Monoclinic BiSbAlS4I from first principles

This crystal was derived from Sb2AlS4Br (C2/m; itself a constructed crystal) by replacing 50% of the Sb by Bi in an ordered pattern, then replacing Br by I.

Method
The geometry is from r2SCAN+D3(BJ) (our DFT code, 500 eV cutoff) under symmetry constraints. Values from the hybrid HSE06+D3(BJ) (our DFT code) and rVV10 (our DFT code) follow a separate relaxation.

Computing times, on virtual CPUs of a shared AMD EPYC server
Method | k-points | One run
r2SCAN+D3(BJ) (our DFT code) | 7×7×7 | 3.3 min on 1 CPU
rVV10 (our DFT code) | 7×7×7 | 2.3 min on 1 CPU
r2SCAN+rVV10 (VASP) | 7×7×7 | not given
v2-sregTM (VASP) | 7×7×7 | not given
Hartree-Fock+SOC (our DFT code) | 4×4×4 | 14 min on 6 CPUs
HSE06+D3(BJ) (our DFT code) | 4×4×4 | 89 s on 2 CPUs
One run is the wall time to compute the 8-atom cell from scratch, at fixed geometry with those k-points, plus any analysis of its bands, orbitals and charges, which differs between methods. Semilocal runs correct the energies, forces and stresses of HSE06+D3(BJ) (our DFT code) for a coarse k-mesh, and a single run's time leaves them out.

Spin-orbit coupling is left out of the properties listed below, though the crystal holds Bi, I and Sb. The formation energy's elemental references include the I2 molecule and the S8 molecule. HSE06+D3(BJ) (our DFT code): In tests on layered crystals, this functional made a layer's own lattice about 1% too small, and put the layers about 3% too close. The HSE06+D3(BJ) k-mesh is coarse, which can put its gap about 0.05 eV off.

Structure
Monoclinic, Cm (No. 8), with a = 12.022 Å, b = 3.771 Å, c = 9.885 Å, β = 116.2°
Al 2a (0.0053, 0, 0.997)
S 2a (0.8467, 0, 0.743), 2a (0.1454, 0, 0.255), 2a (0.6103, 0, 0.942), 2a (0.3893, 0, 0.050)
I 2a (0.4900, 0, 0.496)
Bi 2a (0.7926, 0, 0.233)
Sb 2a (0.2202, 0, 0.785)

Properties
Band gap (eV): r2SCAN+D3(BJ) gives 1.63, HSE06+D3(BJ) gives 2.05, rVV10 gives 1.21
Formation energy (eV/atom): r2SCAN+D3(BJ) gives −0.747, HSE06+D3(BJ) gives −0.778, rVV10 gives −0.716
Volume per atom (Å³): r2SCAN+D3(BJ) gives 25.14, HSE06+D3(BJ) gives 23.55, rVV10 gives 25.99
Bulk modulus (GPa): HSE06+D3(BJ) gives 38, rVV10 gives 31

In r2SCAN+D3(BJ) the gap is indirect; the valence edge is mainly I p. Hartree-Fock typically makes a semiconductor's gap 5.9 eV too wide. Hartree-Fock+SOC in our DFT code disagrees on the band gap, giving 6.64 eV.

Stability
At 0 K, r2SCAN+D3(BJ) finds no imaginary vibration at the zone centre.